Relaxed structures: Im-3m Li(110) on Pm-3m ScAl3(111)

10 cells of Li(110) on 3 of ScAl3(111), with [1-13] along [10-1]; the film is strained by +1.7% and −0.4% in the plane and −0.7% along its normal. The learned potential PET-MAD placed the film on the substrate, for up to three pairs of terminations. DFT then relaxed up to 6 Å on each side of the interface, with the rest of the substrate held and the rest of the film rigid, and the same atoms of each slab alone.

The interface (Al45Li50Sc15), relaxed in r2SCAN+rVV10:
110
Lattice="5.7692 0 0 -2.8846 14.9888 0 0 0 34.56" pbc="T T F"
Al 1.458 0.848 6.503
Al 4.307 0.847 6.505
Al 2.883 3.308 6.505
Al 1.422 5.843 6.505
Al 4.343 5.844 6.503
Al -0.002 8.304 6.505
Al -1.462 10.839 6.505
Al 1.458 10.84 6.503
Al 2.882 13.3 6.505
Sc -0.005 3.335 6.59
Sc 2.88 8.331 6.59
Sc -0.005 13.327 6.59
Al 2.882 0.013 8.904
Al 1.451 2.494 8.906
Al 4.314 2.494 8.905
Al -0.003 5.01 8.904
Al -1.434 7.49 8.906
Al 1.429 7.49 8.905
Al 2.882 10.006 8.904
Al -1.455 12.486 8.905
Al 1.451 12.487 8.906
Sc 5.766 0.001 8.968
Sc 2.882 4.997 8.968
Sc -0.003 9.994 8.968
Al 0 1.665 11.285
Sc 2.885 1.665 11.285
Al 1.442 4.164 11.285
Al 4.327 4.164 11.285
Sc 0 6.662 11.285
Al 2.885 6.662 11.285
Al -1.442 9.16 11.285
Al 1.442 9.16 11.285
Al 0 11.658 11.285
Sc 2.885 11.658 11.285
Al -1.442 14.156 11.285
Al 1.442 14.156 11.285
Al 1.453 0.831 13.641
Al 4.316 0.83 13.641
Sc -0.002 3.335 13.609
Al 2.883 3.328 13.623
Sc 2.881 8.326 13.648
Sc 0.003 13.317 13.637
Al 1.429 5.838 13.664
Al 4.336 5.841 13.665
Al -0.004 8.306 13.665
Al -1.441 10.828 13.655
Al 1.445 10.829 13.655
Al 2.886 13.306 13.669
Al 1.469 2.473 15.934
Al 4.296 2.473 15.944
Sc -0.002 0.027 15.963
Sc 2.884 4.953 15.965
Sc 0 9.993 15.975
Al 2.885 10.043 16.003
Al 2.877 0.017 16.062
Al 0.004 4.985 16.056
Al 1.407 7.452 16.082
Al 4.328 7.458 16.085
Al -1.421 12.519 16.087
Al 1.451 12.515 16.09
Li 2.865 1.989 18.205
Li 0.014 3.009 18.204
Li 2.815 8.469 18.314
Li 2.96 11.565 18.303
Li 4.463 5.674 18.441
Li 1.513 5.724 18.52
Li -0.072 8.35 18.473
Li 0.08 11.595 18.508
Li 1.309 14.335 18.489
Li -1.517 14.289 18.56
Li -0.202 1.431 20.713
Li 3.114 3.597 20.698
Li -1.468 9.575 20.829
Li 1.542 10.455 20.846
Li 3.687 6.629 20.945
Li 2.583 0.458 20.99
Li 0.332 4.599 20.966
Li 0.965 7.518 21
Li -0.923 12.511 21.007
Li 2.132 13.392 20.97
Li 4.063 1.018 23.366
Li 1.466 2.517 23.366
Li 4.64 4.016 23.366
Li 2.043 5.515 23.366
Li -0.553 7.014 23.366
Li 2.62 8.513 23.366
Li 0.024 10.011 23.366
Li 3.197 11.51 23.366
Li 0.601 13.009 23.366
Li -1.995 14.508 23.366
Li 2.481 0.26 25.77
Li -0.115 1.759 25.77
Li 3.058 3.257 25.77
Li 0.462 4.756 25.77
Li 3.635 6.255 25.77
Li 1.039 7.754 25.77
Li -1.557 9.253 25.77
Li 1.616 10.752 25.77
Li -0.98 12.251 25.77
Li 2.193 13.75 25.77
Li 4.064 1.015 28.121
Li 1.468 2.514 28.121
Li 4.641 4.012 28.121
Li 2.045 5.511 28.121
Li -0.552 7.01 28.121
Li 2.621 8.509 28.121
Li 0.025 10.008 28.121
Li 3.198 11.507 28.121
Li 0.602 13.006 28.121
Li -1.994 14.505 28.121

The strained slab of Im-3m Li(110) alone (Li50), relaxed in r2SCAN+rVV10:
50
Lattice="5.7692 0 0 -2.8846 14.9888 0 0 0 23.04" pbc="T T F"
Li 4.066 1.018 6.768
Li 1.469 2.517 6.768
Li 4.643 4.016 6.768
Li 2.046 5.515 6.768
Li -0.55 7.014 6.768
Li 2.623 8.513 6.768
Li 0.027 10.011 6.768
Li 3.2 11.51 6.768
Li 0.604 13.009 6.768
Li -1.992 14.508 6.768
Li 2.482 0.266 9.118
Li -0.114 1.764 9.118
Li 3.059 3.263 9.118
Li 0.463 4.762 9.118
Li 3.636 6.261 9.118
Li 1.04 7.76 9.118
Li -1.556 9.259 9.118
Li 1.617 10.758 9.118
Li -0.979 12.256 9.118
Li 2.194 13.755 9.118
Li 4.065 1.02 11.517
Li 1.469 2.519 11.517
Li 4.642 4.018 11.517
Li 2.046 5.517 11.517
Li -0.55 7.016 11.517
Li 2.623 8.515 11.517
Li 0.027 10.014 11.517
Li 3.2 11.513 11.517
Li 0.604 13.012 11.517
Li -1.992 14.511 11.517
Li 2.484 0.262 13.921
Li -0.112 1.761 13.921
Li 3.061 3.26 13.921
Li 0.465 4.759 13.921
Li 3.638 6.258 13.921
Li 1.042 7.756 13.921
Li -1.554 9.255 13.921
Li 1.619 10.754 13.921
Li -0.977 12.253 13.921
Li 2.196 13.752 13.921
Li 4.066 1.017 16.272
Li 1.47 2.516 16.272
Li 4.643 4.015 16.272
Li 2.047 5.513 16.272
Li -0.549 7.012 16.272
Li 2.624 8.511 16.272
Li 0.028 10.01 16.272
Li 3.201 11.509 16.272
Li 0.605 13.008 16.272
Li -1.991 14.507 16.272
